Relaxed point defects in Cu2HgGeTe2S2 (Fmm2)

Each is one defect in a periodic cell, named by the atoms that it adds and removes. Nearby atoms may have rearranged, and its site needn't be the most stable one. Unless it was free, the lattice is the bulk crystal's, which may come from another functional.

One interstitial S atom (Cu12Ge6Hg6S13Te12), relaxed in HSE06:
49
Lattice="-4.1426 8.3323 5.6008 -4.1426 8.3323 -5.6008 -8.2853 -8.3323 0" pbc="T T T"
S -10.754 -0.89 -4.212
Ge -7.834 0.158 -3.259
Ge -8.392 8.326 -3.283
Ge -4.13 4.117 -3.201
Hg -8.325 4.185 -3.152
Ge -12.404 4.254 -3.21
Hg -4.603 8.414 -3.128
Te -8.331 -1.824 -1.7
Te -8.121 10.286 -1.671
Te -12.3 2.26 -1.6
Te -4.135 6.102 -1.56
Te -8.273 6.425 -1.584
Te -8.125 1.996 -1.521
Te -4.051 2.257 -1.448
Te -12.46 6.119 -1.436
Cu -14.656 5.781 -0.152
Cu -6.319 -1.897 -0.123
Cu -6.203 6.282 -0.054
Cu -6.095 10.263 -0.076
Cu -10.118 10.421 -0.086
Cu -6.017 -5.846 -0.038
Cu -10.365 -2.098 -0.018
Cu -10.255 2.082 -0.018
Cu -1.918 2.07 -0.018
Cu -10.311 6.254 -0.009
Cu -10.363 14.487 0.005
Cu -6.119 2.119 0.065
S -13.524 8.766 0.706
S -2.453 -0.047 0.913
S -10.031 -4.159 0.99
S -6.427 -3.924 1.045
S -10.553 -0.011 0.987
S -10.125 4.143 1.037
S -6.477 4.242 0.951
S -5.903 8.285 1.044
S -10.171 8.369 1.023
S -10.087 12.439 1.047
S -6.115 0.055 1.088
S -6.437 12.22 1.079
Hg -4.187 4.129 2.28
Ge -8.268 4.23 2.32
Ge -12.351 -0.038 2.374
Hg -12.475 4.143 2.54
Hg -8.506 0.033 2.592
Hg -8.036 8.368 2.583
Te -4.216 6.287 3.932
Te -8.103 2.331 4.014
Te -12.252 1.887 4.102
Te -8.296 6.102 4.076

One interstitial S atom (Cu12Ge6Hg6S13Te12, charge -1, atomic moments summing to 0.7 μB), loosely relaxed in HSE06:
49
Lattice="-4.1426 8.3323 5.6008 -4.1426 8.3323 -5.6008 -8.2853 -8.3323 0" pbc="T T T"
Cu -6.222 6.276 -5.558
S -6.259 8.391 -4.577
S -6.248 4.188 -4.518
S -10.179 0.108 -4.373
Ge -12.325 4.209 -3.593
Ge -4.374 4.202 -3.288
Ge -8.175 8.426 -3.329
Ge -8.272 0.031 -3.139
Hg -8.618 4.113 -3.115
Hg -4.289 8.544 -2.895
Te -8.291 6.435 -1.659
Te -4.113 2.261 -1.632
Te -4.13 6.137 -1.576
Te -8.212 -1.945 -1.522
Te -12.335 2.606 -1.505
Te -8.2 10.302 -1.548
Te -8.22 1.956 -1.446
Te -12.279 5.499 -0.285
Cu -1.967 2.034 -0.199
Cu -10.326 -2.111 -0.057
Cu -6.234 6.292 -0.118
Cu -6.068 2.236 0
Cu -14.579 6.469 0.023
Cu -10.329 10.49 0.031
Cu -6.188 10.516 0.02
Cu -10.266 2.058 0.134
Cu -6.272 -2.105 0.234
Cu -9.977 6.382 0.287
S -6.345 -4.516 0.717
S -5.659 0.112 0.83
S -10.137 -4.255 0.884
S -6.845 12.611 0.892
S -10.798 -0.023 0.972
S -6.174 8.385 0.971
S -9.645 4.132 1.051
S -6.156 4.266 1.059
S -10.583 8.429 1.097
S -7.674 -2.006 2.186
Hg -12.451 4.302 2.2
Ge -4.35 8.408 2.245
Ge -7.953 4.014 2.429
Hg -3.954 4.195 2.471
Hg -8.374 8.226 2.607
Hg -9.495 -0.605 3.332
Te -7.938 1.833 3.786
Te -12.338 2.062 3.835
Te -4.159 6.5 4.012
Te -8.257 5.965 4.118
Cu -10.092 1.748 5.208

One interstitial S atom (Cu12Ge6Hg6S13Te12, charge -2), relaxed in HSE06:
49
Lattice="-4.1426 8.3323 5.6008 -4.1426 8.3323 -5.6008 -8.2853 -8.3323 0" pbc="T T T"
Cu -10.341 2.073 -5.452
S -8.166 5.935 -4.738
S -10.382 -0.03 -4.444
Ge -8.278 7.89 -3.39
Ge -8.503 -0.017 -3.211
Ge -3.962 4.002 -3.183
Ge -12.639 4.151 -3.196
Hg -8.178 4.187 -3.02
Hg -4.397 8.264 -3.007
Te -4.036 1.97 -1.663
Te -8.211 10.045 -1.572
Te -8.245 1.953 -1.548
Te -12.429 2.23 -1.488
Te -4.078 5.987 -1.522
Te -12.488 6.108 -1.511
Te -8.229 -1.887 -1.438
Te -8.312 6.467 -1.178
Cu -6.107 2.048 -0.05
Cu -10.314 2.005 0.004
Cu -2.112 2.32 -0.018
Cu -14.552 6.24 0.037
Cu -6.212 10.366 0.045
Cu -10.333 -2.023 0.052
Cu -6.1 6.084 0.08
Cu -6.209 -2.038 0.165
Cu -10.514 6.052 0.156
Cu -10.116 10.193 0.163
S -11.063 8.234 0.846
S -5.494 8.246 0.844
S -2.268 0.29 1.043
S -9.757 12.277 1.031
S -6.78 -4.188 1.051
S -10.14 4.028 1.126
S -6.423 4.066 1.107
S -6.254 12.457 1.099
S -10.374 -4.08 1.163
S -10.349 0.008 1.2
S -6.128 0.118 1.198
Hg -8.158 8.59 1.398
Ge -12.241 -0.002 2.44
Ge -8.283 4.281 2.409
Hg -12.433 4.2 2.592
Hg -4.297 4.073 2.741
Hg -8.215 0.233 2.809
Te -8.429 6.661 3.351
Te -12.347 1.932 4.135
Te -4.238 6.407 4.157
Te -8.176 2.527 4.33
Cu -6.531 6.894 5.109

One Ge vacancy (Cu12Ge5Hg6S12Te12, charge -4), loosely relaxed in r2SCAN:
47
Lattice="-4.1426 8.3323 5.6008 -4.1426 8.3323 -5.6008 -8.2853 -8.3323 0" pbc="T T T"
S -6.023 4.114 -4.555
Ge -8.285 0.024 -3.288
Ge -8.327 8.335 -3.293
Ge -4.183 4.144 -3.211
Ge -12.451 4.194 -3.221
Hg -8.472 4.219 -3.141
Hg -4.311 8.333 -3.078
Te -8.226 -1.934 -1.617
Te -8.201 1.971 -1.568
Te -8.194 10.261 -1.561
Te -4.089 2.22 -1.462
Te -12.396 2.253 -1.474
Te -4.055 6.098 -1.46
Te -8.196 6.43 -1.535
Te -12.383 6.097 -1.423
Cu -10.229 -2.051 0.044
Cu -6.188 -2.045 -0.036
Cu -10.28 2.042 -0.007
Cu -6.168 2.084 0.034
Cu -1.897 2.142 -0.044
Cu -14.618 6.233 -0.033
Cu -10.259 6.21 0.026
Cu -10.276 10.398 -0.043
Cu -10.183 14.544 -0.022
Cu -6.149 6.301 0.089
Cu -6.202 10.337 0.124
S -10.536 0.002 0.916
S -6.465 -4.15 0.975
S -6.064 -0.012 1.046
S -2.314 0 0.961
S -10.105 4.121 1.033
S -6.447 4.17 1.03
S -14.293 8.328 1.01
S -10.53 8.324 1.011
S -6.478 12.469 1.039
S -10.136 -4.137 1.061
S -6.034 8.312 1.075
Hg -8.126 8.352 2.348
Ge -8.298 4.166 2.389
Hg -8.735 -0.038 2.524
Hg -12.616 3.963 2.732
Hg -4.338 4.365 2.804
Te -12.385 1.633 4.003
Te -4.114 6.736 4.014
Te -8.251 2.213 4.12
Te -8.221 6.119 4.123
Cu -10.438 2.076 5.551

One Ge vacancy (Cu12Ge5Hg6S12Te12, charge -2, atomic moments summing to 1.5 μB), loosely relaxed in r2SCAN:
47
Lattice="-4.1426 8.3323 5.6008 -4.1426 8.3323 -5.6008 -8.2853 -8.3323 0" pbc="T T T"
S -6.023 4.15 -4.563
S -10.151 -0.026 -4.538
Ge -8.293 -0.025 -3.249
Ge -12.443 4.193 -3.206
Ge -4.187 4.161 -3.208
Ge -8.35 8.366 -3.24
Hg -8.451 4.23 -3.126
Hg -4.362 8.335 -3.049
Te -8.19 -2.049 -1.607
Te -8.181 1.962 -1.556
Te -8.211 10.367 -1.576
Te -4.106 2.209 -1.488
Te -12.396 2.258 -1.462
Te -12.38 6.12 -1.456
Te -4.06 6.098 -1.464
Te -8.199 6.436 -1.503
Cu -6.29 -6.284 -0.011
Cu -10.18 -2.059 0.005
Cu -6.166 -2.053 -0.017
Cu -10.248 2.045 -0.035
Cu -6.16 2.063 0.041
Cu -1.962 2.162 -0.002
Cu -14.556 6.207 0.016
Cu -10.28 6.217 0.023
Cu -10.286 10.421 -0.04
Cu -10.198 14.555 -0.032
Cu -6.135 6.336 0.079
Cu -6.226 10.323 0.087
S -10.464 -0.01 0.882
S -6.466 -4.171 0.988
S -2.35 0.011 0.992
S -10.132 4.122 1.03
S -6.481 4.183 0.994
S -10.556 8.331 1.025
S -6.483 12.456 1.021
S -10.131 -4.135 1.057
S -6.062 -0.018 1.055
S -6.051 8.327 1.095
Hg -8.175 8.349 2.303
Ge -8.313 4.156 2.396
Hg -8.641 -0.008 2.501
Hg -12.544 3.86 2.595
Hg -4.398 4.435 2.673
Te -12.418 1.61 4.09
Te -8.266 2.217 4.13
Te -8.213 6.14 4.097
Te -4.069 6.723 4.059

One Ge vacancy (Cu12Ge5Hg6S12Te12, charge -3, atomic moments summing to 0.7 μB), relaxed in r2SCAN:
47
Lattice="-4.1426 8.3323 5.6008 -4.1426 8.3323 -5.6008 -8.2853 -8.3323 0" pbc="T T T"
S -6.011 4.149 -4.558
S -10.124 -0.022 -4.531
Ge -8.248 -0.022 -3.265
Ge -8.357 8.379 -3.276
Ge -12.448 4.195 -3.218
Ge -4.177 4.163 -3.203
Hg -8.452 4.208 -3.121
Hg -4.364 8.346 -3.039
Te -8.223 -2.017 -1.614
Te -8.206 1.942 -1.565
Te -8.193 10.368 -1.594
Te -4.102 2.224 -1.477
Te -12.388 2.266 -1.466
Te -4.055 6.108 -1.453
Te -8.199 6.447 -1.543
Te -12.348 6.114 -1.447
Cu -10.222 -2.048 0.044
Cu -6.19 -2.048 -0.026
Cu -10.275 2.034 0.001
Cu -6.175 2.077 0.026
Cu -1.95 2.164 -0.006
Cu -14.526 6.219 0.009
Cu -10.234 6.218 0.033
Cu -10.247 10.422 -0.042
Cu -10.186 14.555 -0.025
Cu -6.159 6.318 0.079
Cu -6.222 10.348 0.103
S -10.551 -0.006 0.928
S -6.462 -4.166 0.984
S -6.071 -0.006 1.04
S -2.344 0.016 0.983
S -10.111 4.116 1.034
S -6.475 4.179 1.002
S -10.518 8.335 1.002
S -6.464 12.477 1.031
S -10.145 -4.125 1.066
S -6.043 8.328 1.066
Hg -8.135 8.349 2.346
Ge -8.306 4.171 2.406
Hg -8.736 -0.015 2.518
Hg -12.546 3.879 2.636
Hg -4.411 4.482 2.691
Te -12.397 1.603 4.107
Te -8.24 2.215 4.124
Te -8.222 6.133 4.125
Te -4.063 6.779 4.093
Cu -10.4 2.048 5.593

One Ge vacancy (Cu12Ge5Hg6S12Te12, charge -2, atomic moments summing to 1.5 μB), relaxed in HSE06:
47
Lattice="-4.1426 8.3323 5.6008 -4.1426 8.3323 -5.6008 -8.2853 -8.3323 0" pbc="T T T"
S -10.135 -0.021 -4.501
S -6.014 4.152 -4.526
Ge -8.286 -0.03 -3.24
Ge -4.182 4.145 -3.195
Ge -12.432 4.202 -3.219
Ge -8.332 8.385 -3.24
Hg -8.43 4.228 -3.117
Hg -4.368 8.336 -3.038
Te -8.201 -2.048 -1.619
Te -8.186 1.951 -1.563
Te -8.219 10.376 -1.599
Te -4.124 2.197 -1.517
Te -12.393 2.271 -1.513
Te -12.385 6.117 -1.491
Te -4.068 6.082 -1.498
Te -8.219 6.449 -1.547
Cu -10.222 14.543 -0.061
Cu -6.304 -6.28 -0.022
Cu -10.184 -2.065 0.007
Cu -6.172 -2.053 -0.013
Cu -10.245 2.046 -0.031
Cu -6.172 2.06 0.049
Cu -1.969 2.153 -0.008
Cu -14.544 6.209 0.03
Cu -10.29 6.213 0.018
Cu -10.295 10.411 -0.025
Cu -6.156 6.312 0.058
Cu -6.214 10.337 0.072
S -10.431 -0.008 0.868
S -6.455 -4.164 1.02
S -2.353 0.004 1.015
S -6.503 4.177 1.031
S -10.12 -4.14 1.088
S -6.036 -0.016 1.093
S -10.134 4.122 1.076
S -10.573 8.323 1.06
S -6.019 8.321 1.069
S -6.487 12.462 1.06
Hg -8.127 8.35 2.293
Ge -8.315 4.163 2.414
Hg -8.622 0.005 2.498
Hg -12.542 3.858 2.614
Hg -4.426 4.462 2.688
Te -12.43 1.564 4.046
Te -8.272 2.226 4.106
Te -8.237 6.143 4.064
Te -4.062 6.768 4.05

One Ge vacancy (Cu12Ge5Hg6S12Te12, charge -3, atomic moments summing to 0.7 μB), loosely relaxed in HSE06:
47
Lattice="-4.1426 8.3323 5.6008 -4.1426 8.3323 -5.6008 -8.2853 -8.3323 0" pbc="T T T"
S -10.106 -0.014 -4.505
S -5.989 4.153 -4.527
Ge -8.242 -0.027 -3.261
Ge -8.335 8.397 -3.261
Ge -12.434 4.204 -3.211
Ge -4.163 4.157 -3.194
Hg -8.434 4.21 -3.117
Hg -4.366 8.348 -3.026
Te -8.227 -2.026 -1.639
Te -8.209 1.939 -1.595
Te -8.217 6.454 -1.58
Te -8.21 10.394 -1.622
Te -4.117 2.226 -1.505
Te -12.383 2.282 -1.51
Te -12.358 6.117 -1.487
Te -4.071 6.087 -1.497
Cu -10.239 -2.056 0.034
Cu -6.193 -2.045 -0.027
Cu -10.272 2.033 0.002
Cu -6.194 2.072 0.029
Cu -1.945 2.161 -0.01
Cu -14.514 6.215 0.026
Cu -10.259 6.21 0.026
Cu -10.257 10.414 -0.028
Cu -10.206 14.55 -0.047
Cu -6.169 6.312 0.066
Cu -6.223 10.345 0.079
S -10.549 -0.008 0.938
S -6.464 -4.153 1.016
S -2.348 0.014 1.007
S -6.483 4.183 1.033
S -10.532 8.325 1.032
S -10.122 -4.129 1.103
S -6.035 -0.005 1.084
S -10.099 4.117 1.077
S -6.047 8.326 1.077
S -6.471 12.467 1.054
Ge -8.297 4.163 2.417
Hg -8.116 8.353 2.353
Hg -8.744 -0.003 2.514
Hg -12.539 3.869 2.651
Hg -4.413 4.499 2.704
Te -12.402 1.559 4.077
Te -8.238 2.225 4.104
Te -8.233 6.126 4.078
Te -4.054 6.801 4.086
Cu -10.408 2.058 5.586

One Ge vacancy (Cu12Ge5Hg6S12Te12, charge -1, atomic moments summing to 0.8 μB), loosely relaxed in HSE06:
47
Lattice="-4.1426 8.3323 5.6008 -4.1426 8.3323 -5.6008 -8.2853 -8.3323 0" pbc="T T T"
Cu -10.419 2.022 -5.597
S -6.013 4.18 -4.545
S -10.13 -0.037 -4.45
Ge -8.265 -0.076 -3.235
Ge -4.197 4.148 -3.195
Ge -12.446 4.192 -3.233
Ge -8.377 8.416 -3.23
Hg -8.429 4.233 -3.124
Hg -4.441 8.33 -2.995
Te -8.185 -2.145 -1.648
Te -8.175 1.93 -1.584
Te -8.229 10.461 -1.621
Te -4.139 2.191 -1.532
Te -12.388 2.278 -1.513
Te -12.399 6.11 -1.51
Te -4.065 6.073 -1.49
Te -8.244 6.464 -1.545
Cu -10.206 14.566 -0.068
Cu -10.155 -2.08 -0.015
Cu -6.177 -2.063 -0.01
Cu -10.222 2.029 -0.049
Cu -6.182 2.078 0.047
Cu -2.023 2.134 0.021
Cu -10.306 6.208 0.015
Cu -6.174 6.333 0.035
Cu -10.292 10.417 -0.03
Cu -6.226 10.359 0.047
Cu -14.505 6.216 0.081
S -10.371 -0.028 0.815
S -6.468 -4.19 1.012
S -2.395 0.013 1.041
S -6.533 4.206 1.016
S -6.029 8.346 1.034
S -10.142 -4.15 1.072
S -6.056 -0.004 1.071
S -10.155 4.101 1.064
S -10.563 8.32 1.055
S -6.486 12.467 1.051
Hg -8.135 8.34 2.293
Ge -8.334 4.173 2.426
Hg -8.574 0.007 2.467
Hg -12.5 3.764 2.49
Hg -4.473 4.562 2.619
Te -12.455 1.48 4.131
Te -8.277 2.219 4.099
Te -8.233 6.151 4.071
Te -4.029 6.905 4.092

One Ge vacancy (Cu12Ge5Hg6S12Te12, charge -4), loosely relaxed in HSE06:
47
Lattice="-4.1426 8.3323 5.6008 -4.1426 8.3323 -5.6008 -8.2853 -8.3323 0" pbc="T T T"
S -10.127 0.001 -4.557
S -6.01 4.113 -4.518
Ge -8.276 0.013 -3.283
Ge -8.301 8.341 -3.29
Ge -4.173 4.128 -3.204
Ge -12.439 4.213 -3.219
Hg -8.447 4.204 -3.135
Hg -4.3 8.339 -3.077
Te -8.234 -1.927 -1.626
Te -8.203 1.955 -1.596
Te -8.211 6.432 -1.577
Te -8.202 10.258 -1.593
Te -4.098 2.22 -1.481
Te -12.38 2.27 -1.526
Te -12.385 6.11 -1.465
Te -4.085 6.083 -1.513
Cu -10.188 14.529 -0.05
Cu -10.261 -2.064 0.033
Cu -6.197 -2.04 -0.036
Cu -10.274 2.049 -0.006
Cu -6.186 2.071 0.04
Cu -1.866 2.149 -0.047
Cu -14.623 6.224 -0.029
Cu -10.273 6.211 0.023
Cu -10.281 10.389 -0.031
Cu -6.17 6.282 0.074
Cu -6.191 10.351 0.091
S -10.542 0.002 0.905
S -6.463 -4.132 1.015
S -2.312 -0.006 0.986
S -10.546 8.322 1.045
S -10.117 -4.134 1.104
S -6.025 -0.015 1.093
S -10.092 4.129 1.07
S -6.462 4.164 1.061
S -6.043 8.313 1.052
S -6.483 12.463 1.074
Ge -8.294 4.16 2.396
Hg -8.082 8.353 2.368
Hg -8.793 -0.014 2.533
Hg -12.618 3.965 2.786
Hg -4.349 4.371 2.84
Te -12.377 1.616 3.958
Te -4.114 6.746 3.987
Te -8.25 2.223 4.099
Te -8.233 6.111 4.082
Cu -10.451 2.091 5.549
